Relaxed surfaces of AlCaYO4 (I4mm)

Miller indices refer to the conventional cell with roughly a = 3.6 Å, c = 11.9 Å. A slab's termination, or an adsorbate's site, needn't be the most stable one. Unless it was free, the lattice is the bulk crystal's, which may come from another functional.

A (100) slab (6 Al, 6 Ca, 24 O and 6 Y atoms), relaxed in r2SCAN:
42
Lattice="3.6391 0 0 0 11.8024 0 0 0 24.3978" pbc="T T F"
O 0 0.307 7.458
O 0 5.941 7.487
Al 1.82 5.759 7.666
O 1.82 3.878 7.772
Ca 1.82 10.142 7.803
Y 1.82 1.761 7.874
O 1.82 7.955 7.919
Y 0 7.599 9.23
O 0 9.916 9.297
Al 0 0.017 9.448
O 1.82 0.098 9.44
Ca 0 4.257 9.445
O 0 2 9.483
O 1.82 5.922 9.46
O 0 0.056 11.274
O 1.82 3.919 11.339
Al 1.82 5.877 11.27
O 0 5.99 11.269
Ca 1.82 10.154 11.338
Y 1.82 1.715 11.427
O 1.82 7.912 11.373
O 0 2.01 13.024
Y 0 7.616 12.971
O 1.82 0.089 13.129
Ca 0 4.252 13.06
O 1.82 5.957 13.124
O 0 9.821 13.059
Al 0 11.778 13.127
O 0 0.021 14.938
Al 1.82 5.918 14.95
O 1.82 7.901 14.915
O 0 5.999 14.958
Ca 1.82 10.158 14.953
O 1.82 4.014 15.101
Y 1.82 1.698 15.168
O 0 2.054 16.479
Y 0 7.662 16.523
Ca 0 4.241 16.594
O 0 9.78 16.626
Al 0 11.66 16.732
O 1.82 0.04 16.911
O 1.82 6.208 16.939

A (001) slab (3 Al, 3 Ca, 12 O and 3 Y atoms), relaxed in r2SCAN with the first 9 atoms held:
21
Lattice="3.6391 0 0 0 3.6391 0 0 0 31.3767" pbc="T T F"
Ca 0 0 11.924
Al 1.82 1.82 13.551
O 1.82 0 13.68
O 0 1.82 13.68
Y 0 0 15.285
O 1.82 1.82 15.593
O 0 0 17.512
Ca 1.82 1.82 17.826
Al 0 0 19.452
Al 0 0 7.839
O 1.82 0 7.822
O 0 1.82 7.822
Y 1.82 1.82 9.329
O 0 0 9.733
O 1.82 1.82 11.646
O 1.82 0 19.636
O 0 1.82 19.636
Y 1.82 1.82 21.206
O 0 0 21.556
O 1.82 1.82 23.476
Ca 0 0 23.689

A (110) slab (4 Al, 4 Ca, 16 O and 4 Y atoms), relaxed in r2SCAN with the first 12 atoms held:
28
Lattice="5.1465 0 0 -2.5732 5.9012 0 0 0 25.5929" pbc="T T F"
Y 0 1.707 11.51
O 2.573 2.016 11.51
O 0 3.935 11.51
Ca 2.573 4.248 11.51
Al 0 5.875 11.51
O 1.287 0.103 12.796
O 3.86 0.103 12.796
Y 2.573 1.707 14.083
O 0 2.016 14.083
O 2.573 3.935 14.083
Ca 0 4.248 14.083
Al 2.573 5.875 14.083
O 3.508 0.205 7.878
Al 4.971 0.023 8.935
O 2.641 4.042 8.878
Ca 0.012 4.236 8.891
Y 2.571 1.773 9.035
O 0.176 1.95 9.017
O 1.385 0.047 10.06
O 3.952 0.115 10.373
O 1.378 0.115 15.22
O 3.958 0.047 15.533
Y -0.002 1.773 16.558
O 2.749 1.95 16.576
Al 2.398 0.023 16.658
O 0.068 4.042 16.715
Ca 2.585 4.236 16.702
O 0.934 0.205 17.715

A (101) slab (8 Al, 8 Ca, 32 O and 8 Y atoms), relaxed in r2SCAN with the first 20 atoms held:
56
Lattice="3.6391 0 0 0 12.3507 0 0 0 29.2481" pbc="T T F"
Ca 0 2.987 12.387
Ca 1.82 9.163 12.387
O 1.82 4.665 12.904
O 0 10.84 12.904
Y 1.82 0.023 13.377
Y 0 6.199 13.377
O 1.82 2.152 14.033
O 0 8.327 14.033
Al 1.82 4.006 14.605
O 0 4.129 14.643
Al 0 10.181 14.605
O 1.82 10.304 14.643
O 1.82 5.957 15.207
O 0 12.132 15.207
Ca 0 1.915 15.865
Ca 1.82 8.091 15.865
O 1.82 3.593 16.382
O 0 9.768 16.382
Y 0 5.126 16.855
Y 1.82 11.302 16.855
O 1.82 0.079 7.409
Al 0 0.347 7.78
O 0 1.883 8.634
O 1.82 8.116 8.746
Ca 1.82 10.193 9.047
Ca 0 4.069 9.122
O 1.82 5.478 9.295
O 0 11.717 9.265
Y 0 7.341 9.721
Y 1.82 1.16 9.992
O 0 9.434 10.648
O 1.82 3.165 10.707
Al 1.82 5.168 11.123
Al 0 11.238 11.116
O 0 5.199 11.173
O 1.82 11.424 11.155
O 0 0.829 11.688
O 1.82 6.995 11.808
O 1.82 1.095 17.605
O 0 7.26 17.581
Al 1.82 2.948 18.078
O 0 2.992 18.138
Al 0 9.032 18.098
O 1.82 9.225 18.15
O 0 11.134 18.578
O 1.82 4.816 18.661
Ca 0 0.853 19.276
Ca 1.82 6.921 19.678
O 1.82 2.618 20.039
O 0 9 20.083
Y 1.82 10.309 20.104
Y 0 4.08 20.205
O 0 6.022 20.7
O 1.82 0.006 20.818
Al 1.82 1.608 21.513
O 0 2.015 21.867
